Relaxed structures: Fd-3m MgAl2O4(100) on I4/mcm Ba3TiS5(001)

2 cells of MgAl2O4(100) on 1 of Ba3TiS5(001), with [010] along [100]; the film is strained by +4.5% and +4.5% in the plane and −5.3% along its normal. The learned potential PET-MAD placed the film on the substrate, for up to three pairs of terminations. DFT then relaxed up to 6 Å on each side of the interface, with the rest of the substrate held and the rest of the film rigid, and the same atoms of each slab alone.

The interface (36 Al, 18 Ba, 18 Mg, 72 O, 30 S and 6 Ti atoms), relaxed in r2SCAN+rVV10:
180
Lattice="8.4275 0 0 0 8.4275 0 0 0 53.76" pbc="T T F"
S 3.976 4.101 6.664
Ba 3.47 6.873 6.94
Ba 1.348 3.05 7.051
S 2.66 0.915 8.803
S 1.265 5.568 8.845
S 7.304 2.8 8.991
S 5.559 7.115 9.054
Ti 0.041 4.239 10.231
Ti 4.16 8.4 10.237
Ba 4.325 4.189 10.255
Ba 8.389 0.002 10.543
S 5.363 1.309 11.596
S 1.359 3.022 11.598
S 7.19 5.414 11.667
S 2.994 7.146 11.678
S 0 0 13.732
Ba 2.854 1.36 13.732
Ba 7.067 2.854 13.732
S 4.214 4.214 13.732
Ba 1.36 5.574 13.732
Ba 5.574 7.067 13.732
S 5.47 1.257 15.839
S 1.257 2.957 15.839
S 7.171 5.47 15.839
S 2.957 7.171 15.839
Ba 0 0 17.199
Ti 4.214 0 17.199
Ti 0 4.214 17.199
Ba 4.214 4.214 17.199
S 2.957 1.257 18.558
S 7.171 2.957 18.558
S 1.257 5.47 18.558
S 5.47 7.171 18.558
S 0 0 20.666
Ba 5.574 1.36 20.666
Ba 1.36 2.854 20.666
S 4.214 4.214 20.666
Ba 7.067 5.574 20.666
Ba 2.854 7.067 20.666
S 2.922 1.216 22.753
S 7.286 2.979 22.755
S 1.286 5.481 22.767
S 5.359 7.13 22.769
Ba 4.254 4.186 23.868
Ba 8.388 8.406 23.892
Ti 0.078 4.231 24.203
Ti 4.141 8.405 24.195
S 5.533 1.356 25.259
S 7.168 5.576 25.394
S 1.494 3.134 25.591
S 2.743 7.356 25.672
Ba 3.477 1.397 27.539
Ba 0.681 5.424 27.727
S 3.789 4.417 28.97
O 8.087 7.518 29.078
O 1.538 1.534 29.246
O 5.448 1.748 29.426
O 7.315 4.241 29.439
Al 5.726 3.466 29.492
Al 0.362 0.459 29.852
Mg 6.718 6.931 30.25
Mg 2.451 2.771 30.379
O 7.622 1.251 31.05
Al 5.698 1.435 31.179
Al 7.701 4.033 31.214
O 1.205 4.052 31.342
O 1.432 7.904 31.26
O 5.327 7.954 31.329
O 3.543 1.423 31.427
O 5.87 3.494 31.365
O 7.863 5.88 31.484
O 3.165 6.174 31.519
Al 3.369 7.977 31.537
Al 1.373 6.012 31.573
Mg 4.482 4.819 32.166
Mg 0.286 0.579 32.508
O 5.496 1.419 33.129
O 7.847 3.896 33.156
Al 3.505 1.674 33.264
O 1.49 1.834 33.334
O 3.323 3.61 33.294
Al 1.336 3.76 33.276
Al 7.641 5.863 33.325
O 5.696 5.976 33.32
Al 5.564 7.934 33.273
O 3.609 8.162 33.344
O 1.163 5.732 33.36
O 7.499 7.796 33.37
Mg 6.602 2.71 34.155
Mg 2.431 6.91 34.292
O 7.818 1.499 35.24
Al 1.347 1.645 35.199
O 3.303 1.791 35.159
O 1.497 3.606 35.16
Al 3.453 3.752 35.2
O 5.41 3.899 35.24
O 3.604 5.713 35.24
Al 5.561 5.859 35.199
O 7.517 6.005 35.159
O 5.711 7.82 35.16
Al 7.667 7.966 35.2
O 1.197 8.113 35.24
Mg 4.507 0.592 36.155
Mg 0.293 4.806 36.155
O 1.2 1.495 37.069
Al 7.667 1.647 37.109
O 5.707 1.796 37.149
O 7.521 3.602 37.149
Al 5.559 3.753 37.11
O 3.6 3.902 37.069
O 5.414 5.708 37.069
Al 3.453 5.861 37.109
O 1.493 6.009 37.149
O 3.308 7.815 37.149
Al 1.345 7.967 37.11
O 7.814 8.116 37.069
Mg 2.399 2.699 38.064
Mg 6.613 6.913 38.064
Al 5.561 1.645 39.018
O 7.517 1.791 38.978
O 5.711 3.606 38.979
Al 7.667 3.752 39.019
Al 1.347 5.859 39.018
O 3.303 6.005 38.978
O 1.497 7.82 38.979
Al 3.453 7.966 39.019
O 3.604 1.499 39.059
O 1.197 3.899 39.059
O 7.818 5.713 39.059
O 5.41 8.113 39.059
Mg 0.293 0.592 39.974
Mg 4.507 4.806 39.974
O 5.414 1.495 40.888
Al 3.453 1.647 40.928
Al 1.345 3.753 40.929
O 7.814 3.902 40.888
O 1.2 5.708 40.888
Al 7.667 5.861 40.928
Al 5.559 7.967 40.929
O 3.6 8.116 40.888
O 1.493 1.796 40.968
O 3.308 3.602 40.968
O 5.707 6.009 40.968
O 7.521 7.815 40.968
Mg 6.653 2.655 41.869
Mg 2.439 6.869 41.869
O 3.297 1.784 42.783
O 1.488 3.608 42.813
Al 3.473 3.743 42.819
O 5.49 3.947 42.782
O 7.511 5.997 42.783
O 5.702 7.821 42.813
Al 7.686 7.957 42.819
O 1.276 8.161 42.782
O 7.835 1.474 42.93
Al 1.352 1.682 42.868
O 3.621 5.688 42.93
Al 5.566 5.896 42.868
Mg 4.379 0.493 43.798
Mg 0.166 4.707 43.798
Al 5.659 3.746 44.571
O 3.752 3.824 44.622
Al 1.446 7.96 44.571
O 7.966 8.038 44.622
O 5.558 1.841 44.735
O 1.344 6.055 44.735
O 1.253 1.475 44.839
O 5.467 5.688 44.839
Al 7.679 1.53 44.87
O 7.457 3.436 44.875
Al 3.465 5.744 44.87
O 3.243 7.649 44.875
Mg 2.722 2.9 46.019
Mg 6.936 7.113 46.019
Al 5.35 1.435 46.46
Al 1.137 5.648 46.46
O 6.877 0.697 46.571
O 2.663 4.91 46.571
O 3.894 1.883 47.091
O 8.107 6.097 47.091

The strained slab of Fd-3m MgAl2O4(100) alone (36 Al, 18 Mg and 72 O atoms), relaxed in r2SCAN+rVV10:
126
Lattice="8.4275 0 0 0 8.4275 0 0 0 32" pbc="T T F"
O 6.356 2.227 6.354
Al 7.638 1.627 7.389
Al 5.838 3.455 7.438
O 0.537 2.723 7.71
O 6.711 4.88 7.803
O 7.847 0.061 8.018
Mg 6.847 6.875 8.319
Mg 2.42 2.778 8.377
O 4.401 3.307 8.413
O 6.754 2.443 8.872
Al 8.075 4.02 8.922
O 3.384 6.074 9.231
O 5.34 8.114 9.238
O 3.394 1.279 9.322
Al 5.204 1.602 9.271
O 1.496 4.152 9.399
O 8.174 5.901 9.391
O 1.687 7.743 9.504
Al 3.446 7.846 9.491
Al 1.584 5.985 9.589
Mg 0.246 0.444 9.902
Mg 4.463 4.729 10.025
O 7.853 3.895 10.944
O 5.351 1.565 11.072
O 5.755 5.941 11.143
Al 3.377 1.608 11.215
O 1.437 1.792 11.177
O 3.35 3.554 11.22
Al 1.369 3.753 11.207
Al 7.725 5.834 11.183
Al 5.602 7.936 11.174
O 7.495 7.861 11.2
O 3.712 8.101 11.29
O 1.249 5.675 11.381
Mg 6.657 2.714 12.057
Mg 2.439 6.938 12.22
O 3.308 1.774 13.044
O 1.503 3.589 13.045
O 7.522 5.988 13.044
O 5.716 7.803 13.045
O 7.823 1.482 13.126
Al 1.352 1.629 13.084
Al 3.459 3.736 13.085
O 5.416 3.882 13.125
O 3.609 5.696 13.126
Al 5.566 5.842 13.084
Al 7.673 7.949 13.085
O 1.202 8.096 13.125
Mg 4.512 0.575 14.04
Mg 0.298 4.789 14.04
O 1.205 1.478 14.954
Al 7.673 1.63 14.994
O 5.712 1.779 15.034
O 7.527 3.585 15.034
Al 5.564 3.736 14.995
O 3.605 3.885 14.954
O 5.419 5.691 14.954
Al 3.459 5.844 14.994
O 1.498 5.992 15.034
O 3.313 7.798 15.034
Al 1.35 7.95 14.995
O 7.819 8.099 14.954
Mg 2.405 2.682 15.949
Mg 6.618 6.896 15.949
O 3.609 1.482 16.944
Al 5.566 1.629 16.903
O 7.522 1.774 16.863
O 5.716 3.589 16.864
Al 7.673 3.736 16.904
O 1.202 3.882 16.944
O 7.823 5.696 16.944
Al 1.352 5.842 16.903
O 3.308 5.988 16.863
O 1.503 7.803 16.864
Al 3.459 7.949 16.904
O 5.416 8.096 16.944
Mg 0.298 0.575 17.859
Mg 4.512 4.789 17.859
O 5.419 1.478 18.773
Al 3.459 1.63 18.813
Al 1.35 3.736 18.814
O 7.819 3.885 18.773
O 1.205 5.691 18.773
Al 7.673 5.844 18.813
Al 5.564 7.95 18.814
O 3.605 8.099 18.773
O 1.498 1.779 18.853
O 3.313 3.585 18.853
O 5.712 5.992 18.853
O 7.527 7.798 18.853
Mg 6.659 2.638 19.754
Mg 2.445 6.852 19.754
O 3.303 1.767 20.668
O 1.493 3.591 20.698
Al 3.478 3.726 20.704
O 5.495 3.93 20.667
O 7.516 5.98 20.668
O 5.707 7.804 20.698
Al 7.692 7.94 20.704
O 1.281 8.144 20.667
O 7.84 1.457 20.816
Al 1.358 1.665 20.753
O 3.626 5.671 20.816
Al 5.571 5.879 20.753
Mg 4.385 0.476 21.683
Mg 0.171 4.69 21.683
Al 5.665 3.729 22.456
O 3.757 3.807 22.507
Al 1.451 7.943 22.456
O 7.971 8.021 22.507
O 5.563 1.824 22.621
O 1.349 6.038 22.621
O 1.258 1.458 22.724
O 5.472 5.671 22.724
Al 7.684 1.513 22.755
O 7.462 3.419 22.76
Al 3.47 5.727 22.755
O 3.248 7.632 22.76
Mg 2.727 2.883 23.904
Mg 6.941 7.096 23.904
Al 5.356 1.418 24.346
Al 1.142 5.631 24.346
O 6.882 0.68 24.456
O 2.668 4.893 24.456
O 3.899 1.867 24.976
O 8.113 6.08 24.976
